Relaxed structures: P42/mnm CrO2(110) on P-6m2 ZrTe(10-10)

4 cells of CrO2(110) on 5 of ZrTe(10-10), with [1-1-2] along [2-423]; the film is strained by +3.0% and −2.0% in the plane and −0.5% along its normal. The learned potential PET-MAD placed the film on the substrate, for up to three pairs of terminations. DFT then relaxed up to 6 Å on each side of the interface, with the rest of the substrate held and the rest of the film rigid, and the same atoms of each slab alone.

The interface (32 Cr, 64 O, 20 Te and 20 Zr atoms), relaxed in r2SCAN+rVV10:
136
Lattice="-7.5708 3.8735 0 -3.7854 -7.747 0 0 0 38.4" pbc="T T F"
Zr -9.476 -3.872 6.829
Zr -5.69 -3.872 6.829
Zr -1.905 -3.872 6.829
Zr -5.69 0.001 6.829
Zr -1.905 0.001 6.829
Te -3.796 -5.81 7.58
Te -7.581 -1.937 7.58
Te -3.796 -1.937 7.58
Te -7.581 1.937 7.58
Te -3.796 1.937 7.58
Zr -7.574 -3.875 9.789
Zr -3.788 -3.875 9.789
Zr -7.574 -0.001 9.789
Zr -3.788 -0.001 9.789
Zr -0.003 -0.001 9.789
Te -5.681 -5.811 10.904
Te -9.466 -1.938 10.904
Te -5.681 -1.938 10.904
Te -1.895 -1.938 10.904
Te -5.681 1.936 10.904
Zr -9.467 -3.883 13.088
Zr -5.687 -3.877 13.084
Zr -1.905 -3.869 13.084
Zr -5.69 0.001 13.089
Zr -1.896 -0.005 13.09
Te -3.795 -5.821 14.178
Te -7.581 -1.933 14.174
Te -3.794 -1.922 14.196
Te -7.578 1.935 14.214
Te -3.796 1.914 14.21
Zr -7.61 -3.868 16.332
Zr -3.796 -3.876 16.323
Zr -7.563 -0.017 16.375
Zr -3.816 -0.017 16.435
Zr -0.032 0.012 16.381
Te -5.711 -5.764 17.545
Te -5.701 -2.013 17.503
Te -9.478 -1.921 17.47
Te -1.899 -1.972 17.606
Te -5.703 1.956 17.659
O -7.445 -1.519 19.931
O -4.576 -0.557 19.888
O -1.706 0.326 19.916
O -10.385 -2.645 20.01
Cr -4.213 -6.955 20.945
O -4.743 -5.128 21.012
O -8.237 -3.864 21.001
O -5.416 -2.883 21.037
Cr -6.069 -1.095 21.028
O -9.486 -0.261 21
Cr -8.853 -2.071 21.101
O -2.617 -1.904 21.13
Cr -3.283 -0.163 21.059
O -6.617 0.702 21.075
O -3.746 1.65 21.09
O -7.359 2.897 21.059
Cr -6.49 -4.498 21.299
Cr -3.666 -3.514 21.304
Cr -8.4 1.328 21.294
Cr -5.546 2.282 21.252
O -7.468 -1.592 22.332
O -4.647 -0.616 22.316
O -1.726 0.374 22.337
O -10.296 -2.56 22.362
O -6.498 -4.481 23.044
O -3.658 -3.539 23.048
O -5.552 2.302 23.039
O -8.388 1.304 23.051
O -4.511 -5.768 24.239
O -8.488 -3.212 24.228
Cr -10.283 -2.554 24.181
O -5.646 -2.244 24.224
Cr -7.445 -1.587 24.213
O -2.807 -1.272 24.21
O -9.248 -0.931 24.23
Cr -4.609 -0.617 24.204
O -6.403 0.037 24.227
Cr -1.761 0.352 24.189
O -3.562 1.006 24.214
O -7.538 3.565 24.232
Cr -7.926 -4.984 24.281
Cr -5.08 -4.013 24.299
Cr -2.24 -3.033 24.293
Cr -6.967 1.806 24.279
O -6.499 -4.492 25.456
O -3.66 -3.523 25.456
O -8.392 1.319 25.456
O -5.553 2.287 25.456
O -10.284 -2.555 26.108
O -7.445 -1.587 26.108
O -4.606 -0.618 26.108
O -1.767 0.35 26.108
Cr -4.133 -6.913 27.331
O -4.706 -5.154 27.331
Cr -6.499 -4.492 27.331
O -8.292 -3.829 27.331
Cr -3.66 -3.523 27.331
O -5.453 -2.861 27.331
Cr -8.865 -2.071 27.331
O -2.614 -1.892 27.331
Cr -6.026 -1.102 27.331
O -9.438 -0.312 27.331
Cr -3.187 -0.134 27.331
O -6.599 0.656 27.331
Cr -8.392 1.319 27.331
O -3.76 1.624 27.331
Cr -5.553 2.287 27.331
O -7.346 2.95 27.331
O -10.284 -2.555 28.555
O -7.445 -1.587 28.555
O -4.606 -0.618 28.555
O -1.767 0.35 28.555
O -6.499 -4.492 29.207
O -3.66 -3.523 29.207
O -8.392 1.319 29.207
O -5.553 2.287 29.207
O -4.507 -5.766 30.43
Cr -7.919 -4.976 30.43
Cr -5.08 -4.008 30.43
O -8.491 -3.217 30.43
Cr -2.24 -3.039 30.43
Cr -10.284 -2.555 30.43
O -5.652 -2.249 30.43
Cr -7.445 -1.587 30.43
O -2.813 -1.281 30.43
O -9.239 -0.924 30.43
Cr -4.606 -0.618 30.43
O -6.4 0.044 30.43
Cr -1.767 0.35 30.43
O -3.56 1.013 30.43
Cr -6.972 1.803 30.43
O -7.545 3.561 30.43
O -6.499 -4.492 31.653
O -3.66 -3.523 31.653
O -8.392 1.319 31.653
O -5.553 2.287 31.653

The strained slab of P42/mnm CrO2(110) alone (32 Cr and 64 O atoms), relaxed in r2SCAN+rVV10:
96
Lattice="-7.5708 3.8735 0 -3.7854 -7.747 0 0 0 25.6" pbc="T T F"
O -10.497 -2.693 7.001
O -7.656 -1.724 7
O -4.817 -0.758 7
O -1.977 0.211 7
Cr -4.422 -7.086 8.01
Cr -9.153 -2.244 8.014
Cr -6.315 -1.276 8.011
Cr -3.476 -0.307 8.013
O -4.923 -5.26 8.072
O -8.479 -4.007 8.071
O -5.64 -3.038 8.07
O -2.802 -2.069 8.071
O -9.655 -0.419 8.073
O -6.817 0.549 8.073
O -3.977 1.519 8.074
O -7.534 2.772 8.07
Cr -6.695 -4.632 8.311
Cr -3.856 -3.664 8.31
Cr -8.588 1.178 8.31
Cr -5.75 2.146 8.31
O -10.496 -2.698 9.368
O -7.656 -1.729 9.367
O -4.818 -0.762 9.367
O -1.977 0.207 9.368
O -6.697 -4.629 10.068
O -3.858 -3.661 10.068
O -8.59 1.181 10.067
O -5.751 2.149 10.067
O -4.708 -5.91 11.248
O -8.685 -3.346 11.247
Cr -10.476 -2.689 11.213
O -5.846 -2.377 11.247
Cr -7.636 -1.721 11.213
O -3.007 -1.409 11.247
O -9.44 -1.069 11.247
Cr -4.797 -0.752 11.213
O -6.601 -0.1 11.248
Cr -1.958 0.216 11.213
O -3.762 0.868 11.247
O -7.738 3.433 11.248
Cr -8.117 -5.112 11.306
Cr -5.278 -4.144 11.307
Cr -2.439 -3.176 11.306
Cr -7.17 1.666 11.306
O -6.699 -4.63 12.474
O -3.86 -3.661 12.474
O -8.592 1.181 12.474
O -5.753 2.149 12.474
O -10.485 -2.693 13.126
O -7.646 -1.725 13.126
O -4.806 -0.756 13.126
O -1.967 0.212 13.126
Cr -4.333 -7.051 14.349
O -4.906 -5.292 14.349
Cr -6.699 -4.63 14.349
O -8.492 -3.967 14.349
Cr -3.86 -3.661 14.349
O -5.653 -2.999 14.349
Cr -9.065 -2.209 14.349
O -2.814 -2.03 14.349
Cr -6.226 -1.24 14.349
O -9.638 -0.45 14.349
Cr -3.387 -0.272 14.349
O -6.799 0.518 14.349
Cr -8.592 1.181 14.349
O -3.96 1.486 14.349
Cr -5.753 2.149 14.349
O -7.546 2.812 14.349
O -10.485 -2.693 15.572
O -7.646 -1.725 15.572
O -4.806 -0.756 15.572
O -1.967 0.212 15.572
O -6.699 -4.63 16.225
O -3.86 -3.661 16.225
O -8.592 1.181 16.225
O -5.753 2.149 16.225
O -4.707 -5.904 17.448
Cr -8.119 -5.114 17.448
Cr -5.28 -4.146 17.448
O -8.691 -3.356 17.448
Cr -2.441 -3.177 17.448
Cr -10.485 -2.693 17.448
O -5.852 -2.387 17.448
Cr -7.646 -1.725 17.448
O -3.013 -1.419 17.448
O -9.439 -1.062 17.448
Cr -4.806 -0.756 17.448
O -6.6 -0.094 17.448
Cr -1.967 0.212 17.448
O -3.76 0.875 17.448
Cr -7.172 1.665 17.448
O -7.745 3.423 17.448
O -6.699 -4.63 18.671
O -3.86 -3.661 18.671
O -8.592 1.181 18.671
O -5.753 2.149 18.671
